Relaxed structures from a DFT study of an O vacancy near the interface of amorphous Al2O3 on amorphous InGa3Zn2O8

They can include metastable forms and reference structures, such as a clean host or a free molecule. Learned potentials proposed many of the starting structures, and made any amorphous part.

A periodic cell (Al104Ga60In20O315Zn40, charge +2), relaxed in HSE06:
539
Lattice="11 11 0 -11 11 0 0 0 25.3497" pbc="T T T"
Ga -2.619 3.984 0.221
O -3.13 9.376 0.213
O 7.872 9.369 0.214
Ga -2.625 14.921 0.231
O 0.277 9.903 0.261
O 0.27 20.883 0.283
In 2.537 14.895 0.393
In 2.489 3.901 0.481
O 5.556 7.197 0.58
O -5.395 7.185 0.702
Zn -3.444 11.323 0.716
Zn 7.572 11.319 0.729
Zn -7.408 11.679 0.68
Zn 3.57 11.681 0.677
Ga -1.418 9.091 0.917
Ga 5.541 16.233 0.949
Ga -1.417 20.075 0.932
Ga 3.452 7.348 0.98
Ga -5.476 16.24 0.97
Ga 3.444 18.325 0.993
O 3.674 5.476 1.132
O -2.055 16.479 1.141
O 3.686 16.455 1.118
O -2.031 5.509 1.157
In -0.005 6.204 1.247
O 1.528 7.73 1.157
O -5.215 14.194 1.216
O 5.778 14.171 1.188
In -0.021 17.175 1.236
O 1.513 18.701 1.186
O -2.055 2.87 1.585
O -1.999 13.84 1.594
Zn -0.05 13.873 1.649
O 0.319 0.988 1.738
Zn -0.11 2.87 1.664
O -7.722 10.116 1.749
O 3.283 10.103 1.728
O 0.346 11.984 1.727
O -8.031 13.286 1.693
O 2.957 13.301 1.667
Zn -9.563 9.678 1.895
Zn 1.429 9.715 1.883
O 8.974 10.534 2.144
O -2.025 10.552 2.134
O 6.278 11.347 2.193
O -4.726 11.359 2.185
O 0.775 4.459 2.314
O -1.124 7.815 2.317
O 0.75 15.478 2.333
O -1.13 18.788 2.321
Ga -4.964 13.098 2.628
Ga 6.033 13.092 2.612
O -5.013 5.51 2.781
Zn -2.688 6.433 2.774
O -7.07 7.809 2.756
O 3.946 7.817 2.753
O -5.021 16.554 2.782
Zn -2.711 17.407 2.757
O -3.761 8.011 3.08
O 7.234 8.008 3.057
Ga -0.72 11.394 3.131
Ga 10.282 11.373 3.146
Zn -2.354 3.685 3.271
Ga -5.387 7.287 3.321
Zn -2.292 14.656 3.278
Ga 5.612 7.316 3.389
Ga 3.845 9.868 3.446
Ga -7.156 9.878 3.46
In -3.722 10.014 3.468
In 7.279 10.007 3.475
Ga -8.177 13.014 3.476
Ga 2.822 13.019 3.455
O 0.368 9.85 3.586
O 0.368 20.831 3.592
O 0.923 6.726 3.841
O 7.268 13.444 3.934
O -3.717 13.453 3.934
O 4.644 13.543 3.853
O -6.352 13.552 3.866
Zn -6.229 15.591 3.905
Zn 4.768 15.58 3.904
O 0.938 17.727 3.894
Ga -0.298 8.095 3.957
Ga -0.302 19.074 3.962
Ga 1.258 4.814 4.065
O 2.866 11.35 4.122
Ga 1.257 15.819 4.076
O -8.138 11.353 4.15
O -1.006 1.835 4.277
O -2.32 5.247 4.302
Zn 2.775 7.136 4.268
O -1.003 12.847 4.279
O -2.309 16.238 4.289
Zn 2.795 18.135 4.292
O 5.41 9.713 4.382
O -5.585 9.757 4.387
O 1.753 2.958 4.584
O 3.09 5.223 4.639
O 1.754 13.955 4.572
O 3.097 16.211 4.665
O -2.384 10.682 4.941
O 8.617 10.671 4.947
O -8.047 8.912 5.014
O 2.941 8.905 5.007
O -5.856 7.217 5.146
Zn -9.407 10.326 5.122
Zn 1.594 10.34 5.113
O 5.146 7.206 5.193
Ga -2.705 12.523 5.21
Ga 8.295 12.517 5.204
O -0.978 8.034 5.629
Ga -5.534 13.465 5.57
Ga 5.47 13.455 5.56
O -5.099 15.27 5.615
O 5.894 15.26 5.618
O -0.983 19.023 5.636
O 0.503 4.708 5.799
O 0.518 15.698 5.82
Zn -0.318 2.916 5.859
Zn -0.3 13.906 5.868
Ga -6.39 8.847 5.961
Ga 4.58 8.834 5.978
O 6.628 12.148 6.103
O -4.368 12.166 6.111
In -3.207 4.983 6.203
In -3.192 15.979 6.186
Zn 4.792 5.836 6.446
Zn 4.799 16.862 6.412
O -2.266 2.858 6.488
In 2.409 3.867 6.522
O -2.257 13.866 6.497
In 2.436 14.865 6.516
Zn -0.273 6.341 6.575
Zn -0.258 17.338 6.583
In -1.899 9.583 6.697
In 9.106 9.577 6.706
O 0.573 10.31 6.696
O 4.039 13.442 6.738
O -6.966 13.459 6.74
O 0.577 21.297 6.707
O -6.473 10.443 6.979
O 4.521 10.428 6.987
O -3.915 9.184 7.226
O 7.088 9.173 7.244
O 0.933 2.48 7.447
Ga -4.705 10.825 7.371
Ga 6.292 10.812 7.369
O 0.962 13.473 7.447
O -1.83 5.732 7.463
O 1.283 7.088 7.48
O -1.832 16.739 7.461
O 1.302 18.07 7.503
O 3.568 5.1 7.73
O -4.698 6.015 7.655
O 3.62 16.091 7.733
O -4.7 16.982 7.686
O -6.784 8.047 7.768
O 4.203 8.039 7.792
Ga 0.832 8.778 7.793
Zn -9.511 11.614 7.766
Zn 1.512 11.603 7.767
Ga 0.85 19.765 7.801
O -2.146 11.274 8.073
O 8.858 11.264 8.082
Ga -6.567 12.929 8.444
Ga 4.44 12.927 8.449
O -0.908 8.902 8.507
In -2.96 13.218 8.48
In 8.029 13.211 8.468
O -0.895 19.881 8.495
Zn 2.837 6.704 8.676
Ga -7.144 9.785 8.651
Ga 3.853 9.782 8.672
O -4.882 12.176 8.691
O 6.117 12.158 8.692
Zn 2.877 17.708 8.688
In -4.829 7.829 8.77
In 6.164 7.821 8.78
O -8.959 9.524 8.926
O 2.027 9.543 8.91
O -7.862 11.747 8.882
O 3.151 11.744 8.897
Ga 5.444 15.838 8.943
Ga -5.516 15.828 8.997
O -3.887 3.986 9.058
O -3.856 14.98 9.144
Ga 0.348 2.74 9.22
Zn -2.232 5.123 9.226
Ga 0.381 13.742 9.216
Zn -2.201 16.115 9.224
O -1.374 3.211 9.522
O -1.341 14.216 9.52
O -5.532 9.704 9.617
O 5.461 9.692 9.64
O -6.516 14.31 9.647
O 0.249 0.875 9.708
O 0.254 11.883 9.712
O 4.492 14.303 9.655
O 1.591 3.958 9.832
Ga -1.396 10.923 9.765
Ga 9.593 10.93 9.784
O 1.618 14.962 9.839
Ga -1.524 7.927 9.941
Ga -1.517 18.916 9.919
O -6.142 6.303 9.963
O 4.875 6.295 9.987
O -3.242 7.34 9.991
O -3.238 18.337 10
O -0.974 6.242 10.373
Zn -9.073 11.061 10.365
Zn 1.922 11.07 10.372
O -0.945 17.242 10.363
Zn -4.705 11.237 10.548
O 2.066 6.934 10.602
Zn 6.29 11.236 10.562
O -2.772 12.001 10.562
O 8.209 11.991 10.566
O 2.116 17.93 10.635
Ga 3.067 3.362 10.813
Ga 3.09 14.362 10.833
O -1.214 9.489 11.013
O -1.23 20.467 11.008
In 0.718 5.421 11.152
In 0.744 16.427 11.152
O 2.957 9.814 11.349
O -8.028 9.821 11.358
O -8.556 12.776 11.539
O 2.456 12.776 11.551
In -1.843 13.579 11.644
In -1.89 2.581 11.66
Zn -3.145 17.307 11.736
Zn -3.159 6.308 11.75
Ga 4.458 6.346 11.778
Ga 4.446 17.375 11.763
Ga 2.177 8.284 11.875
Ga 2.205 19.293 11.902
O -0.057 3.551 11.971
O 3.538 4.672 12.035
O -0.007 14.537 11.981
O 3.574 15.675 12.05
O -5.667 12.008 12.055
O 5.345 11.995 12.095
O -2.824 4.438 12.167
O -2.716 15.47 12.182
O -4.919 6.91 12.429
O 6.096 6.849 12.468
Zn 3.692 11.148 12.531
Zn -7.317 11.168 12.537
O -0.696 1.097 12.831
Ga 1.082 1.56 12.821
Ga 1.111 12.569 12.848
Ga -1.146 20.074 12.848
O 3.492 7.473 12.943
Ga -1.149 9.113 12.867
O -0.679 12.128 12.878
O -2.491 7.843 12.982
O 0.627 8.332 12.999
O 3.501 18.474 12.983
O -2.489 18.795 13.03
O 0.64 19.323 13.002
O 0.613 5.646 13.278
O 0.642 16.645 13.278
Ga -4.807 12.864 13.386
Ga -4.246 8.249 13.548
O -9.018 11.095 13.537
O 2.002 11.091 13.544
Ga 6.209 12.797 13.464
Ga 6.744 8.226 13.562
O -2.958 13.131 13.631
O 8.046 13.085 13.637
O -4.997 14.68 13.59
Al 0.035 4.056 13.679
Al 0.075 15.057 13.68
O -4.391 10.045 13.797
O 6.583 10.011 13.827
O 6 14.61 13.751
Al -3.152 15.033 13.822
Zn -6.886 15.101 13.752
Zn 4.152 15.145 13.773
Al -3.185 4.074 13.857
O 1.267 2.867 14.068
O 1.309 13.877 14.1
Al 0.686 7.058 14.269
Al 0.742 18.053 14.27
O 9.724 10.014 14.424
O -1.266 10.04 14.463
O -1.46 4.031 14.602
Ga 9.459 11.946 14.576
Ga -1.515 11.959 14.614
O -1.399 15.052 14.648
O -3.494 5.606 14.809
Al -7.228 7.513 14.814
Al 3.714 7.493 14.761
O 4.147 5.702 14.965
O -3.458 16.417 14.992
O 4.24 16.717 15.026
O -5.211 7.635 15.101
O 5.788 7.568 15.087
O -7.616 9.309 15.102
O 3.417 9.284 15.089
O -5.495 12.358 15.084
Al -8.972 10.491 15.161
Al 2.06 10.473 15.162
O 5.562 12.309 15.181
O 2.078 6.808 15.265
O -0.662 7.288 15.341
Al -4.489 10.871 15.317
O 2.126 17.794 15.274
O -0.622 18.29 15.333
Al 6.525 10.779 15.384
O 3.272 3.424 15.479
O 3.34 14.432 15.518
Al -5.097 5.81 15.648
Al 5.778 5.804 15.606
Al 1.451 2.513 15.837
Al -2.228 6.513 15.752
Al -2.16 17.515 15.763
O -0.441 1.908 15.892
Al 2.53 5.125 15.861
O 8.123 11.342 15.931
O -2.917 11.471 15.913
O -0.403 12.919 15.944
Al 1.549 13.529 15.861
Al 2.625 16.146 15.894
Al -1.019 20.006 15.919
Al -1.005 8.999 15.959
O 0.737 9.648 16.043
O 0.851 4.281 16.12
O -2.702 8.245 16.103
O -8.679 11.976 16.053
O 2.354 11.955 16.058
Al -6.242 13.663 16.134
O -2.687 19.185 16.148
O 0.694 20.679 16.066
Al 4.859 13.699 16.174
O 0.925 15.295 16.17
Al -1.117 3.588 16.39
Al -1.006 14.604 16.414
O -5.21 15.074 16.359
O -5.216 9.844 16.523
O 5.861 15.146 16.509
O 5.828 9.708 16.58
Al -4.377 8.244 16.744
Al 4.143 9.315 16.719
Al -6.882 9.392 16.729
O -2.832 2.889 16.938
O -1.951 5.197 16.94
Al 6.652 8.07 16.861
Al -3.599 15.557 16.879
O 4.141 7.616 17.043
O -6.854 7.687 17.032
O -2.808 13.992 17.017
O -1.886 16.249 17.048
O -4.308 17.248 17.128
O -4.242 6.405 17.181
Al -3.609 4.432 17.368
Al 8.079 12.234 17.459
Al -2.929 12.296 17.484
O 2.685 5.298 17.605
O -8.031 10.234 17.646
O 3.004 10.177 17.638
O 2.78 16.337 17.634
O -6.613 12.964 17.663
O 4.406 12.964 17.674
O 1.619 2.536 17.811
Al 1.237 9.617 17.77
O 1.686 13.535 17.816
Al 1.232 20.648 17.782
Al 2.807 12.01 17.917
Al -8.228 12.054 17.931
Al 2.947 6.954 18.136
O -0.712 9.134 18.096
O -0.609 3.48 18.224
Al 1.222 4.35 18.217
O -0.525 14.505 18.23
Al 1.352 15.358 18.233
Al 3 18.013 18.174
O -0.715 20.088 18.171
O 1.508 7.959 18.254
O -4.354 11.687 18.326
O 6.635 11.652 18.299
O 1.541 19.001 18.261
O -4.071 8.575 18.469
O 6.985 8.557 18.538
O 9.466 11.842 18.479
O -1.522 11.86 18.473
Al 0.067 12.813 18.532
Al 0.023 1.826 18.564
O 0.198 5.76 18.573
O -10.033 11.202 18.621
O 1.017 11.199 18.587
O 0.314 16.814 18.569
Al -3.661 6.871 18.934
Al -0.165 7.456 18.95
Al -1.245 16.11 18.896
Al -1.45 5.084 18.957
Al -0.086 18.497 18.993
O -3.404 4.802 19.087
O -1.919 6.893 19.087
Al -5.752 12.617 19.199
Al 5.238 12.581 19.212
Al 6.497 10.146 19.348
Al -1.438 10.282 19.328
Al 9.603 10.3 19.344
O -1.937 17.792 19.253
Al -4.518 10.116 19.373
O -6.162 9.41 19.678
O 3.533 11.898 19.666
O -7.495 11.978 19.676
Al -3.515 18.352 19.728
O 3.583 6.743 19.767
O 4.908 9.326 19.754
O 3.572 17.838 19.811
O 1.903 4.254 20.037
O 6.102 6.232 19.989
O 1.963 15.281 20.042
O -4.932 6.476 20.109
O 6.062 13.933 20.125
O -4.86 14.039 20.097
O -2.937 10.125 20.214
O 8.089 10.13 20.202
O 0.589 12.892 20.249
O 0.537 1.884 20.285
Al -9.926 11.149 20.503
Al 1.089 11.146 20.473
Al 6.244 15.729 20.521
Al 4.965 7.71 20.567
O 2.204 9.724 20.588
O -8.794 9.756 20.605
O 5.865 11.479 20.606
O -5.167 11.567 20.609
O -1.216 15.663 20.608
O -1.139 4.72 20.681
O 0.267 7.515 20.669
Al -5.982 7.873 20.662
Al 3.869 10.438 20.684
Al -7.136 10.51 20.675
O 0.301 18.498 20.705
Al 2.93 5.478 20.794
O -0.46 10.331 20.761
Al -5.025 15.681 20.802
Al 3.044 16.504 20.812
O -0.465 21.313 20.801
Al 1.358 3.052 21.238
O 6.809 8.201 21.248
Al 1.402 14.058 21.213
O 4.464 15.594 21.377
O 4.306 4.562 21.452
Al 0.104 5.853 21.529
Al 1.8 8.164 21.532
Al -4.324 12.874 21.491
Al 6.682 12.854 21.458
Al 0.154 16.817 21.532
O -4.649 8.633 21.626
Al 1.851 19.154 21.558
O 3.761 8.206 21.848
O 1.876 6.293 21.921
O -7.307 8.223 21.907
Al -3.286 9.608 21.88
Al 7.785 9.559 21.857
O 1.905 17.24 21.935
O -3.735 4.875 22.041
O 8.345 13.34 21.985
O -2.657 13.37 21.988
Al -2.042 15.216 22.14
O -3.748 15.878 22.066
Al -2.04 4.242 22.159
O 2.759 13.47 22.247
O -9.904 11.379 22.295
O 1.112 11.391 22.262
O -8.29 13.436 22.28
O 0.451 15.002 22.345
O 0.5 4.024 22.397
O 4.012 10.944 22.462
O -6.983 10.963 22.474
Al -0.282 10.188 22.583
Al 4.23 14.382 22.648
Al -0.26 21.167 22.617
O -1.808 9.079 22.711
Al -6.872 14.356 22.741
O -1.165 17.03 22.702
O -1.776 20.037 22.722
O -1.156 6.061 22.756
O 7.205 11.027 22.814
O -3.808 11.131 22.843
O 5.701 13.405 22.834
O -5.311 13.534 22.825
O 0.913 8.837 23.028
Al 2.573 11.836 23.031
Al -8.441 11.803 23.061
O 0.922 19.815 23.051
O 5.13 6.387 23.255
Al -4.346 5.78 23.447
O -5.917 6.396 23.413
Al -1.681 7.497 23.548
Al -6.7 7.916 23.502
Al 4.301 7.874 23.469
Al -5.531 10.807 23.52
Al 5.473 10.845 23.501
Al 8.526 12.328 23.454
Al -2.476 12.367 23.468
Al -4.316 16.771 23.495
Al -1.646 18.457 23.547
O -1.674 3.798 23.946
O 5.555 9.115 23.943
O -0.969 11.489 23.856
O 10.027 11.459 23.876
O -1.678 14.797 23.941
O -3.346 7.126 24.039
Al 0.091 14.96 24.049
O -3.316 18.115 24.045
Al 0.094 3.971 24.075
O -5.541 9.158 24.156
O 4.122 14.469 24.405
O -6.923 14.476 24.476
O 2.982 8.027 24.61
O 2.968 19.019 24.648
O -8.853 11.538 24.711
O 2.155 11.554 24.68
O -4.294 4.597 24.835
Al 1.132 8.4 24.772
O 7.569 12.865 24.84
Al -5.241 13.609 24.787
Al 5.768 13.566 24.772
Al 1.14 19.379 24.794
O 5.16 11.837 24.905
O -5.836 11.884 24.879
O -3.422 12.928 24.865
O -4.315 15.594 24.855
O 0.97 5.158 25.015
O -0.652 7.716 24.978
Al 6.671 8.218 25.027
O 0.565 13.588 25.044
O 0.972 16.142 24.99
O -0.641 18.681 24.982
O 0.552 2.591 25.072
Al -4.347 8.204 25.068
Al 0.438 0.747 25.235
Al 0.444 11.752 25.209
